Relaxed structures from a DFT study of AlMe2Cl adsorbed on GaAs(110), with one OH on each top Ga and one H on each top As

They can include metastable forms and reference structures, such as a clean host or a free molecule. Learned potentials proposed many of the starting structures, and made any amorphous part.

A slab (AlAs30C2ClGa30H30O12), relaxed in r2SCAN+rVV10 with the first 42 atoms held:
106
Lattice="11.9803 0 0 0 11.2952 0 0 0 33" pbc="T T F"
H 0.693 4.458 5.005
H 4.683 4.457 5.003
H 8.671 4.458 5
H 0.688 10.106 5.002
H 4.677 10.106 5
H 8.676 10.107 5.001
O 3.862 4.509 5.504
O 7.853 4.507 5.505
O 11.853 4.505 5.507
O 3.858 10.156 5.505
O 7.857 10.155 5.505
O 11.848 10.156 5.504
H 2.028 2.266 5.864
H 6.022 2.264 5.863
H 10.014 2.266 5.864
H 2.027 7.912 5.863
H 6.022 7.912 5.863
H 10.016 7.911 5.863
Ga 0.007 5.607 6.942
Ga 4 5.609 6.94
Ga 7.993 5.608 6.941
Ga 0.006 11.257 6.94
Ga 3.999 11.257 6.94
Ga 7.994 11.256 6.94
As 2.003 1.36 7.065
As 5.997 1.359 7.064
As 9.991 1.36 7.066
As 2.004 7.007 7.065
As 5.997 7.007 7.065
As 9.991 7.006 7.065
Ga 1.995 2.848 9.015
Ga 5.989 2.847 9.014
Ga 9.982 2.848 9.015
As 0 4.254 8.992
As 3.993 4.253 8.988
As 7.986 4.253 8.988
Ga 1.995 8.495 9.015
Ga 5.989 8.495 9.014
Ga 9.983 8.493 9.014
As -0.001 9.901 8.988
As 3.993 9.901 8.988
As 7.987 9.9 8.988
Ga 0 0.011 10.98
Ga 7.981 0.005 10.99
As 2 1.415 11.003
As 5.985 1.421 10.987
As 9.981 1.414 10.996
Ga 0.003 5.629 11.013
Ga 3.976 5.658 10.988
Ga 8.001 5.664 10.979
As 1.987 7.069 10.992
As 5.988 7.058 10.995
As 9.996 7.068 10.993
Ga 3.993 11.291 11
Ga 5.988 2.937 12.899
Ga 2.002 2.79 13.027
Ga 9.979 2.819 12.996
As 0.005 4.217 13.021
As 3.956 4.266 12.99
As 8.015 4.272 12.971
Ga 1.977 8.494 12.974
Ga 5.994 8.455 13
Ga 9.988 8.507 12.967
As 4.002 9.879 13.011
As 7.974 9.894 12.991
As 11.978 9.914 12.973
As 6.019 1.506 14.839
As 6.007 6.94 14.942
As 1.98 7.012 14.918
As 9.989 7.039 14.91
Ga 4.112 0.013 14.999
Ga 7.944 0.017 14.979
As 2.025 1.281 15.005
As 10.006 1.32 14.962
Ga 8.039 5.583 15.043
Ga 11.961 5.614 15.043
Ga 3.973 5.589 15.051
Ga 0.01 11.165 15.076
H 6.003 2.378 16.064
H 6.026 7.832 16.149
H 1.925 7.942 16.098
H 10.025 7.944 16.11
H 2.075 2.199 16.193
H 9.986 2.239 16.152
O 11.827 9.893 16.34
O 7.439 10.163 16.337
O 3.824 4.371 16.386
O 8.097 4.42 16.428
O 4.723 10.18 16.394
H 5.722 10.163 16.354
O 11.745 4.518 16.474
H 8.93 4.489 16.909
H 0.56 4.427 17.007
H 0.457 10.048 17.078
H 4.1 4.718 17.241
H 7.726 10.43 17.217
H 3.463 7.396 17.639
Al 4.236 9.838 18.159
Cl 2.289 10.867 18.189
H 5.046 7.409 18.423
C 4.062 7.894 18.408
H 5.778 0.493 18.883
C 5.571 10.776 19.247
H 6.525 10.236 19.283
H 3.59 7.667 19.369
H 5.249 10.881 20.287

A slab (AlAs30C2ClGa30H30O12), relaxed in r2SCAN+rVV10 with the first 42 atoms held:
106
Lattice="11.9803 0 0 0 11.2952 0 0 0 33" pbc="T T F"
H 0.693 4.458 5.005
H 4.683 4.457 5.003
H 8.671 4.458 5
H 0.688 10.106 5.002
H 4.677 10.106 5
H 8.676 10.107 5.001
O 3.862 4.509 5.504
O 7.853 4.507 5.505
O 11.853 4.505 5.507
O 3.858 10.156 5.505
O 7.857 10.155 5.505
O 11.848 10.156 5.504
H 2.028 2.266 5.864
H 6.022 2.264 5.863
H 10.014 2.266 5.864
H 2.027 7.912 5.863
H 6.022 7.912 5.863
H 10.016 7.911 5.863
Ga 0.007 5.607 6.942
Ga 4 5.609 6.94
Ga 7.993 5.608 6.941
Ga 0.006 11.257 6.94
Ga 3.999 11.257 6.94
Ga 7.994 11.256 6.94
As 2.003 1.36 7.065
As 5.997 1.359 7.064
As 9.991 1.36 7.066
As 2.004 7.007 7.065
As 5.997 7.007 7.065
As 9.991 7.006 7.065
Ga 1.995 2.848 9.015
Ga 5.989 2.847 9.014
Ga 9.982 2.848 9.015
As 0 4.254 8.992
As 3.993 4.253 8.988
As 7.986 4.253 8.988
Ga 1.995 8.495 9.015
Ga 5.989 8.495 9.014
Ga 9.983 8.493 9.014
As -0.001 9.901 8.988
As 3.993 9.901 8.988
As 7.987 9.9 8.988
Ga 4.009 0.014 10.981
Ga 11.965 0.015 10.983
As 1.997 1.412 10.996
As 6.001 1.423 10.992
As 9.972 1.421 10.991
Ga 0.001 5.643 11.003
Ga 3.988 5.652 10.991
Ga 7.987 5.655 10.983
As 1.993 7.068 10.987
As 5.988 7.061 10.998
As 9.986 7.06 10.998
Ga 7.986 11.276 11.01
Ga 1.997 8.582 12.899
Ga 2.001 2.807 13.004
Ga 9.965 2.84 12.978
Ga 5.995 2.864 12.965
As 0.007 4.231 13.013
As 3.978 4.248 12.995
As 7.988 4.265 12.981
Ga 9.989 8.45 13.009
Ga 5.986 8.456 13.006
As 4.025 9.915 12.974
As 7.988 9.867 13.02
As 11.949 9.914 12.978
As 2.017 7.153 14.842
As 2.019 1.285 14.943
As 6.001 1.395 14.906
As 9.978 1.359 14.922
Ga 0.096 5.676 14.99
Ga 3.931 5.654 14.993
As 6.005 6.95 14.974
As 10.005 6.958 14.984
Ga 4.055 11.228 15.044
Ga 11.963 11.226 15.041
Ga 7.973 11.264 15.044
Ga 8.011 5.525 15.079
H 2.049 2.18 16.149
H 6.034 2.297 16.11
H 9.94 2.289 16.101
H 1.997 8.027 16.065
H 5.988 7.875 16.16
H 10.066 7.884 16.164
O 3.397 4.507 16.34
O 7.952 4.265 16.366
O 0.647 4.543 16.407
H 1.644 4.511 16.386
O 11.823 9.983 16.356
O 4.132 10.073 16.433
O 7.723 10.171 16.472
H 4.983 10.13 16.884
H 8.507 10.071 17.021
H 8.518 4.508 17.115
H 3.677 4.76 17.227
H 0.053 10.328 17.23
H 0.112 1.675 17.657
Al 0.091 4.22 18.159
Cl 10.302 5.528 18.245
H 10.501 2.129 18.272
C 11.572 2.324 18.373
H 1.937 5.872 18.913
H 2.438 4.201 19.218
C 1.583 4.888 19.242
H 11.862 1.98 19.371
H 1.312 4.992 20.297

A slab (AlAs30C2ClGa30H30O12), relaxed in r2SCAN+rVV10 with the first 42 atoms held:
106
Lattice="11.9803 0 0 0 11.2952 0 0 0 33" pbc="T T F"
H 0.693 4.458 5.005
H 4.683 4.457 5.003
H 8.671 4.458 5
H 0.688 10.106 5.002
H 4.677 10.106 5
H 8.676 10.107 5.001
O 3.862 4.509 5.504
O 7.853 4.507 5.505
O 11.853 4.505 5.507
O 3.858 10.156 5.505
O 7.857 10.155 5.505
O 11.848 10.156 5.504
H 2.028 2.266 5.864
H 6.022 2.264 5.863
H 10.014 2.266 5.864
H 2.027 7.912 5.863
H 6.022 7.912 5.863
H 10.016 7.911 5.863
Ga 0.007 5.607 6.942
Ga 4 5.609 6.94
Ga 7.993 5.608 6.941
Ga 0.006 11.257 6.94
Ga 3.999 11.257 6.94
Ga 7.994 11.256 6.94
As 2.003 1.36 7.065
As 5.997 1.359 7.064
As 9.991 1.36 7.066
As 2.004 7.007 7.065
As 5.997 7.007 7.065
As 9.991 7.006 7.065
Ga 1.995 2.848 9.015
Ga 5.989 2.847 9.014
Ga 9.982 2.848 9.015
As 0 4.254 8.992
As 3.993 4.253 8.988
As 7.986 4.253 8.988
Ga 1.995 8.495 9.015
Ga 5.989 8.495 9.014
Ga 9.983 8.493 9.014
As -0.001 9.901 8.988
As 3.993 9.901 8.988
As 7.987 9.9 8.988
Ga 3.978 0.016 10.982
Ga 8.002 0.013 10.981
As 1.985 1.421 10.991
As 5.99 1.412 10.996
As 9.993 1.423 10.993
Ga 3.993 5.642 11
Ga 0 5.656 10.986
Ga 7.981 5.652 10.992
As 2 7.061 10.998
As 5.985 7.068 10.986
As 9.981 7.06 10.999
Ga 11.979 11.277 11.01
Ga 5.988 8.582 12.899
Ga 1.977 2.84 12.977
Ga 5.993 2.807 13.003
Ga 9.987 2.864 12.966
As 4 4.231 13.011
As 7.971 4.248 12.996
As 0 4.265 12.983
Ga 2.002 8.451 13.009
Ga 9.979 8.456 13.006
As 0 9.867 13.02
As 3.961 9.916 12.978
As 8.017 9.914 12.974
As 6.008 7.152 14.842
As 6.011 1.286 14.944
As 1.989 1.358 14.921
As 9.993 1.395 14.907
Ga 4.088 5.675 14.989
Ga 7.923 5.654 14.994
As 2.018 6.959 14.983
As 9.997 6.95 14.975
Ga 3.974 11.226 15.042
Ga 8.046 11.228 15.044
Ga 11.964 11.264 15.044
Ga 0.024 5.526 15.081
H 6.042 2.182 16.149
H 1.95 2.29 16.099
H 10.025 2.296 16.111
H 5.987 8.026 16.065
H 2.08 7.884 16.164
H 9.98 7.876 16.16
O 7.386 4.509 16.342
O 11.948 4.268 16.369
O 4.638 4.543 16.407
H 5.635 4.51 16.386
O 3.835 9.983 16.355
O 8.122 10.073 16.434
O 11.716 10.171 16.472
H 8.972 10.131 16.886
H 0.52 10.072 17.021
H 0.53 4.514 17.12
H 7.662 4.764 17.229
H 4.051 10.325 17.23
H 4.08 1.678 17.659
Al 4.082 4.223 18.159
Cl 2.321 5.542 18.245
H 2.493 2.147 18.273
C 3.567 2.332 18.374
H 5.926 5.873 18.929
H 6.436 4.199 19.203
C 5.578 4.882 19.243
H 3.851 1.984 19.373
H 5.312 4.968 20.301

A slab (AlAs30C2ClGa30H30O12), relaxed in r2SCAN+rVV10 with the first 42 atoms held:
106
Lattice="11.9803 0 0 0 11.2952 0 0 0 33" pbc="T T F"
H 0.693 4.458 5.005
H 4.683 4.457 5.003
H 8.671 4.458 5
H 0.688 10.106 5.002
H 4.677 10.106 5
H 8.676 10.107 5.001
O 3.862 4.509 5.504
O 7.853 4.507 5.505
O 11.853 4.505 5.507
O 3.858 10.156 5.505
O 7.857 10.155 5.505
O 11.848 10.156 5.504
H 2.028 2.266 5.864
H 6.022 2.264 5.863
H 10.014 2.266 5.864
H 2.027 7.912 5.863
H 6.022 7.912 5.863
H 10.016 7.911 5.863
Ga 0.007 5.607 6.942
Ga 4 5.609 6.94
Ga 7.993 5.608 6.941
Ga 0.006 11.257 6.94
Ga 3.999 11.257 6.94
Ga 7.994 11.256 6.94
As 2.003 1.36 7.065
As 5.997 1.359 7.064
As 9.991 1.36 7.066
As 2.004 7.007 7.065
As 5.997 7.007 7.065
As 9.991 7.006 7.065
Ga 1.995 2.848 9.015
Ga 5.989 2.847 9.014
Ga 9.982 2.848 9.015
As 0 4.254 8.992
As 3.993 4.253 8.988
As 7.986 4.253 8.988
Ga 1.995 8.495 9.015
Ga 5.989 8.495 9.014
Ga 9.983 8.493 9.014
As -0.001 9.901 8.988
As 3.993 9.901 8.988
As 7.987 9.9 8.988
Ga 0.008 0.038 10.966
Ga 4.008 -0.001 10.998
Ga 7.959 0.023 10.974
As 2.012 1.43 10.996
As 5.981 1.444 11.016
As 9.975 1.424 10.993
Ga 0 5.649 11
Ga 3.998 5.633 11.001
Ga 7.981 5.627 11.007
As 5.991 7.047 10.991
As 2.002 7.055 10.998
As 9.976 7.054 10.983
Ga 1.993 8.523 12.949
Ga 5.996 8.498 12.948
Ga 9.969 8.594 12.87
As 0.008 9.933 12.948
Ga 1.989 2.829 13.005
Ga 9.981 2.821 13.003
As 4.024 4.195 12.999
As 7.97 4.215 13.015
As 11.976 4.243 13.012
As 4.002 9.902 13.005
As 7.957 9.939 12.969
Ga 6.005 2.709 13.136
As 10.006 7.168 14.82
As 2.029 1.293 14.909
As 9.946 1.291 14.92
Ga 3.989 5.715 14.88
As 1.956 7.029 14.919
As 6.036 7.011 14.945
Ga 8.103 5.69 14.954
Ga 11.889 5.659 15.008
Ga 11.979 11.239 15.02
Ga 7.84 11.274 15.04
Ga 4.141 11.275 15.052
As 5.992 1.514 15.243
H 1.983 2.196 16.116
H 9.997 2.214 16.111
H 2.074 7.91 16.133
H 5.993 7.929 16.133
H 9.993 8.016 16.06
O 3.9 10.047 16.384
O 7.859 10.009 16.357
O 11.904 10.111 16.443
O 11.377 4.721 16.496
O 8.434 4.755 16.526
H 9.387 4.641 16.701
Cl 3.703 4.445 16.822
H 0.058 4.123 16.858
H 0.776 10.047 16.887
H 8.618 10.09 16.943
H 6.432 2.826 17.092
H 4.587 10.116 17.055
H 7.501 4.089 17.213
O 6.669 3.576 17.69
H 6.716 6.607 18.207
Al 5.335 4.458 18.547
H 5.06 7.009 18.651
C 5.876 6.306 18.839
H 4.184 2.322 19.37
C 4.438 3.289 19.815
H 6.19 6.462 19.876
H 3.508 3.723 20.194
H 5.071 3.084 20.684

The free adsorbate (AlC2ClH6), relaxed in r2SCAN+rVV10:
10
AlC2ClH6
Al -0.475 0.291 -0.158
C 1.008 1.348 0.501
H 1.26 2.147 -0.201
H 1.908 0.754 0.676
H 0.749 1.84 1.442
C -0.536 -1.634 -0.358
H 0.436 -2.106 -0.205
H -0.9 -1.915 -1.35
H -1.233 -2.078 0.358
Cl -2.217 1.352 -0.705

A slab (As30Ga30H24O12), relaxed in r2SCAN+rVV10 with the first 42 atoms held:
96
Lattice="11.9803 0 0 0 11.2952 0 0 0 29" pbc="T T F"
H 0.693 4.458 5.005
H 4.683 4.457 5.003
H 8.671 4.458 5
H 0.688 10.106 5.002
H 4.677 10.106 5
H 8.676 10.107 5.001
O 3.862 4.509 5.504
O 7.853 4.507 5.505
O 11.853 4.505 5.507
O 3.858 10.156 5.505
O 7.857 10.155 5.505
O 11.848 10.156 5.504
H 2.028 2.266 5.864
H 6.022 2.264 5.863
H 10.014 2.266 5.864
H 2.027 7.912 5.863
H 6.022 7.912 5.863
H 10.016 7.911 5.863
Ga 0.007 5.607 6.942
Ga 4 5.609 6.94
Ga 7.993 5.608 6.941
Ga 0.006 11.257 6.94
Ga 3.999 11.257 6.94
Ga 7.994 11.256 6.94
As 2.003 1.36 7.065
As 5.997 1.359 7.064
As 9.991 1.36 7.066
As 2.004 7.007 7.065
As 5.997 7.007 7.065
As 9.991 7.006 7.065
Ga 1.995 2.848 9.015
Ga 5.989 2.847 9.014
Ga 9.982 2.848 9.015
As 0 4.254 8.992
As 3.993 4.253 8.988
As 7.986 4.253 8.988
Ga 1.995 8.495 9.015
Ga 5.989 8.495 9.014
Ga 9.983 8.493 9.014
As -0.001 9.901 8.988
As 3.993 9.901 8.988
As 7.987 9.9 8.988
Ga -0.001 0.002 10.993
Ga 3.992 0.002 10.992
Ga 7.986 0.002 10.992
As 1.996 1.416 10.993
As 5.99 1.416 10.993
As 9.983 1.416 10.993
Ga 3.993 5.649 10.993
Ga 7.985 5.65 10.992
Ga -0.001 5.651 10.996
As 1.997 7.064 10.994
As 5.989 7.064 10.993
As 9.983 7.064 10.994
Ga 1.995 2.846 12.973
Ga 5.989 2.846 12.973
Ga 9.982 2.849 12.97
As 0 4.254 12.999
As 3.993 4.252 12.998
As 7.985 4.253 12.997
Ga 1.995 8.495 12.973
Ga 5.989 8.495 12.972
Ga 9.982 8.495 12.972
As -0.001 9.9 12.997
As 3.993 9.901 12.997
As 7.986 9.901 12.997
As 2.004 1.358 14.922
As 5.999 1.357 14.923
As 9.991 1.362 14.919
As 2.005 7.006 14.922
As 5.998 7.007 14.921
As 9.991 7.007 14.921
Ga 0.006 5.609 15.047
Ga 4.001 5.607 15.045
Ga 7.994 5.609 15.044
Ga 0.004 11.257 15.044
Ga 4 11.255 15.046
Ga 7.997 11.255 15.045
H 2.027 2.263 16.124
H 6.023 2.263 16.124
H 10.015 2.266 16.122
H 2.03 7.911 16.124
H 6.021 7.911 16.123
H 10.013 7.912 16.123
O 3.866 4.505 16.48
O 7.856 4.506 16.479
O 11.848 4.507 16.482
O 3.862 10.15 16.478
O 7.872 10.153 16.481
O 11.837 10.156 16.479
H 0.687 4.458 16.985
H 4.687 4.455 16.98
H 8.676 4.456 16.981
H 0.674 10.1 16.984
H 4.678 10.105 16.988
H 8.698 10.106 16.975
